Relaxed structures from a DFT study of N on Si's site at the stacking fault on (0001) in TaSi2 (P6222)

They can include metastable forms and reference structures, such as a clean host or a free molecule. Learned potentials proposed many of the starting structures, and made any amorphous part.

A guest at one site (NSi95Ta48), relaxed in r2SCAN:
144
Lattice="9.5525 0 0 -4.7762 8.2727 0 -1.1941 2.0682 26.3505" pbc="T T T"
Si 1.147 0.678 1.04
Si 5.92 0.682 1.042
Ta -1.195 2.08 1.025
Si 1.248 3.5 1.034
Si 6.006 3.501 1.04
Si -1.27 4.791 1.048
Si 3.528 4.798 1
Ta -3.575 6.227 1.043
Ta 1.171 6.232 1.044
Si -1.143 7.633 1.044
Ta 3.568 2.097 1.094
Si 3.643 7.62 1.051
Si -0.006 1.324 3.225
Si 7.164 2.84 3.223
Ta 4.773 4.135 3.247
Ta -0.001 4.156 3.232
Si -2.397 5.459 3.233
Si 2.401 5.466 3.204
Si -0.007 6.976 3.237
Si 4.783 6.974 3.231
Ta -2.386 8.303 3.244
Ta 2.384 8.282 3.235
Si 4.779 1.325 3.259
Si 2.38 2.837 3.261
Si 3.637 0.661 5.431
Si 8.415 0.665 5.416
Ta 1.186 2.078 5.423
Ta 5.972 2.08 5.421
Si -1.254 3.49 5.416
Si 3.521 3.496 5.43
Si 1.253 4.807 5.415
Si 6.028 4.801 5.419
Ta -1.195 6.209 5.419
Ta 3.58 6.217 5.412
Si -3.641 7.629 5.419
Si 1.134 7.624 5.419
Si 1.132 0.665 7.604
Si 5.909 0.664 7.603
Ta -1.195 2.075 7.605
Ta 3.581 2.077 7.611
Si 1.251 3.489 7.602
Si 6.029 3.487 7.603
Si -1.256 4.8 7.602
Si 3.521 4.805 7.601
Ta -3.584 6.212 7.606
Ta 1.192 6.212 7.608
Si -1.136 7.62 7.604
Si 3.641 7.623 7.6
Si -0.001 1.291 9.783
Si 4.776 1.29 9.785
Si 2.383 2.855 9.785
Si 7.161 2.853 9.784
Ta -0.003 4.142 9.798
Ta 4.774 4.139 9.795
Si -2.39 5.426 9.782
Si 2.389 5.428 9.784
Si -0.003 6.989 9.786
Si 4.772 6.99 9.784
Ta -2.39 8.277 9.797
Ta 2.387 8.276 9.798
Ta 1.193 2.066 11.933
Ta 5.971 2.067 11.934
Ta -1.195 6.202 11.933
Ta 3.583 6.203 11.934
Si -1.205 3.341 11.984
Si 3.573 3.34 11.984
Si 1.205 4.93 11.985
Si 5.98 4.929 11.984
Si -3.592 7.477 11.983
Si 1.184 7.477 11.984
Si -1.183 9.065 11.985
Si 3.593 9.066 11.985
Si 2.391 1.346 14.214
Si 7.167 1.345 14.215
Si -0.004 2.778 14.215
Si 4.774 2.777 14.216
Ta 2.389 4.129 14.197
Ta 7.165 4.13 14.197
Si 0.003 5.482 14.213
Si 4.779 5.483 14.215
Si -2.392 6.915 14.216
Si 2.385 6.914 14.215
Ta 0 8.266 14.197
Ta 4.776 8.265 14.197
Si -1.22 3.358 16.431
Si 3.558 3.36 16.429
Si 1.217 4.892 16.427
Si 5.997 4.894 16.432
Si -3.607 7.496 16.431
Si 1.167 7.496 16.431
Si -1.17 9.03 16.43
Si 3.606 9.029 16.431
Ta 1.192 2.058 16.475
Ta 5.971 2.057 16.478
Ta -1.195 6.195 16.477
Ta 3.583 6.195 16.477
Si 2.461 2.7 18.612
Si 7.233 2.715 18.63
Ta 0.003 4.122 18.62
Ta 4.776 4.121 18.621
Si -2.453 5.533 18.633
Si 2.314 5.544 18.615
Si 0.065 6.849 18.63
Si 4.848 6.848 18.629
Ta -2.382 8.253 18.621
Ta 2.385 8.264 18.621
Si -4.84 9.664 18.628
Si -0.06 9.662 18.628
Si -0.064 2.71 20.797
Si 4.732 2.699 20.801
Ta 2.385 4.116 20.762
Ta 7.164 4.123 20.821
Si 0.05 5.527 20.821
Si 4.83 5.535 20.807
Si -2.446 6.846 20.821
Si 2.332 6.842 20.799
Ta 4.775 8.247 20.823
Ta 0.01 8.251 20.828
Si -2.316 9.665 20.8
Si 2.445 9.674 20.815
Si 3.596 3.395 22.924
Si 1.213 4.897 22.936
Ta 1.193 2.044 22.956
Ta 5.981 2.067 23.006
Si -1.176 3.388 23.024
Si 5.966 4.883 23.021
Ta -1.195 6.193 23.022
Ta 3.59 6.208 22.955
Si -3.592 7.488 23.023
Si -1.187 8.999 23.006
Si 3.579 9.031 22.999
Si 1.223 7.46 23.064
Si 2.508 2.594 25.054
Si 7.26 2.719 25.201
Ta 0.15 4.138 25.18
Ta 4.622 4.167 25.177
Si -2.486 5.542 25.199
Si 4.699 6.85 25.21
Si 0.113 6.85 25.212
Ta -2.376 8.236 25.21
Ta 2.4 8.321 25.206
Si -4.811 9.689 25.194
Si -0.038 9.697 25.2
N 2.348 4.314 25.452
